Relaxed structures from a DFT study of Mo(N(CH3)2)2 adsorbed on Mo(110)

They can include metastable forms and reference structures, such as a clean host or a free molecule. Learned potentials proposed many of the starting structures, and made any amorphous part.

A slab (C4H12Mo65N2), relaxed in rev-vdW-DF2 with the first 32 atoms held:
83
Lattice="10.9074 0 0 -3.6358 10.2836 0 0 0 25" pbc="T T F"
Mo 0 0 6
Mo 2.727 0 6
Mo 5.454 0 6
Mo 8.181 0 6
Mo -0.909 2.571 6
Mo 1.818 2.571 6
Mo 4.545 2.571 6
Mo 7.272 2.571 6
Mo -1.818 5.142 6
Mo 0.909 5.142 6
Mo 3.636 5.142 6
Mo 6.363 5.142 6
Mo -2.727 7.713 6
Mo 0 7.713 6
Mo 2.727 7.713 6
Mo 5.454 7.713 6
Mo 0.909 1.285 8.226
Mo 3.636 1.285 8.226
Mo 6.363 1.285 8.226
Mo 9.089 1.285 8.226
Mo 0 3.856 8.226
Mo 2.727 3.856 8.226
Mo 5.454 3.856 8.226
Mo 8.181 3.856 8.226
Mo -0.909 6.427 8.226
Mo 1.818 6.427 8.226
Mo 4.545 6.427 8.226
Mo 7.272 6.427 8.226
Mo -1.818 8.998 8.226
Mo 0.909 8.998 8.226
Mo 3.636 8.998 8.226
Mo 6.363 8.998 8.226
Mo 9.98 2.544 10.429
Mo 2.746 7.739 10.429
Mo 2.727 0 10.451
Mo 5.45 0.003 10.463
Mo 8.181 0 10.472
Mo 1.805 2.574 10.468
Mo 4.531 2.581 10.47
Mo 7.267 2.574 10.463
Mo -1.81 5.131 10.468
Mo 0.909 5.142 10.465
Mo 6.363 5.142 10.451
Mo 3.628 5.153 10.468
Mo -2.713 7.703 10.47
Mo 0.013 7.709 10.468
Mo 5.458 7.71 10.463
Mo -3.632 10.28 10.463
Mo 0.913 1.261 12.595
Mo 3.634 1.284 12.601
Mo 6.365 1.283 12.61
Mo 9.093 1.291 12.587
Mo -0.008 3.846 12.639
Mo 5.454 3.858 12.601
Mo 8.156 3.852 12.595
Mo 1.825 6.438 12.639
Mo 4.569 6.431 12.595
Mo 7.271 6.425 12.601
Mo -1.817 8.999 12.601
Mo 0.904 9.022 12.595
Mo 3.632 8.992 12.587
Mo 6.359 9 12.61
Mo 2.79 3.811 12.776
Mo -0.972 6.471 12.777
Mo 0.91 5.142 14.51
N 2.617 3.93 14.97
N -0.8 6.35 14.97
H 1.443 2.176 15.256
H 8.842 4.661 15.26
H 3.891 5.613 15.262
H 0.366 8.11 15.259
H 3.164 2.01 15.721
C 2.294 2.697 15.717
H 4.609 4.039 15.723
C 3.676 4.637 15.72
C -1.856 5.638 15.719
H 8.115 6.23 15.724
C -0.484 7.585 15.719
H -1.357 8.267 15.723
H 2.039 2.932 16.77
H 3.37 4.798 16.773
H -1.548 5.476 16.772
H -0.228 7.35 16.771

A slab (C4H12Mo65N2), relaxed in rev-vdW-DF2 with the first 32 atoms held:
83
Lattice="10.9074 0 0 -3.6358 10.2836 0 0 0 25" pbc="T T F"
Mo 0 0 6
Mo 2.727 0 6
Mo 5.454 0 6
Mo 8.181 0 6
Mo -0.909 2.571 6
Mo 1.818 2.571 6
Mo 4.545 2.571 6
Mo 7.272 2.571 6
Mo -1.818 5.142 6
Mo 0.909 5.142 6
Mo 3.636 5.142 6
Mo 6.363 5.142 6
Mo -2.727 7.713 6
Mo 0 7.713 6
Mo 2.727 7.713 6
Mo 5.454 7.713 6
Mo 0.909 1.285 8.226
Mo 3.636 1.285 8.226
Mo 6.363 1.285 8.226
Mo 9.089 1.285 8.226
Mo 0 3.856 8.226
Mo 2.727 3.856 8.226
Mo 5.454 3.856 8.226
Mo 8.181 3.856 8.226
Mo -0.909 6.427 8.226
Mo 1.818 6.427 8.226
Mo 4.545 6.427 8.226
Mo 7.272 6.427 8.226
Mo -1.818 8.998 8.226
Mo 0.909 8.998 8.226
Mo 3.636 8.998 8.226
Mo 6.363 8.998 8.226
Mo 8.185 0.033 10.436
Mo 0.908 5.129 10.45
Mo -0.004 7.679 10.436
Mo 0.004 0 10.451
Mo 2.724 0.005 10.454
Mo 5.484 0.007 10.46
Mo -0.9 2.578 10.47
Mo 1.823 2.575 10.459
Mo 4.565 2.561 10.481
Mo 7.273 2.583 10.45
Mo 6.358 5.137 10.459
Mo 9.081 5.134 10.47
Mo 3.616 5.151 10.481
Mo 2.696 7.705 10.46
Mo 5.457 7.707 10.454
Mo 8.177 7.712 10.451
Mo 0.915 1.293 12.617
Mo 3.58 1.306 12.594
Mo 9.077 1.292 12.564
Mo 5.465 3.821 12.61
Mo 8.161 3.849 12.601
Mo 0.02 3.862 12.6
Mo 2.717 3.89 12.61
Mo -0.896 6.42 12.563
Mo 4.6 6.406 12.594
Mo 7.266 6.418 12.616
Mo -1.881 9.013 12.616
Mo 0.807 9.007 12.601
Mo 3.738 8.988 12.602
Mo 6.426 8.982 12.616
Mo 6.324 1.238 12.815
Mo 1.857 6.473 12.815
Mo 2.271 8.996 14.498
N 6.155 0.8 14.986
N 2.018 6.909 14.986
H 4.047 1.117 15.165
H 4.125 6.592 15.172
H 8.254 0.684 15.319
H -0.082 7.023 15.312
C 4.986 1.367 15.689
C 3.184 6.341 15.694
C 7.358 1.121 15.785
H 5.067 2.469 15.75
H 3.103 5.239 15.753
C 0.813 6.587 15.781
H 7.492 2.216 15.859
H 0.679 5.492 15.854
H 4.909 0.965 16.72
H 3.257 6.741 16.725
H 7.264 0.714 16.812
H 0.902 6.994 16.808
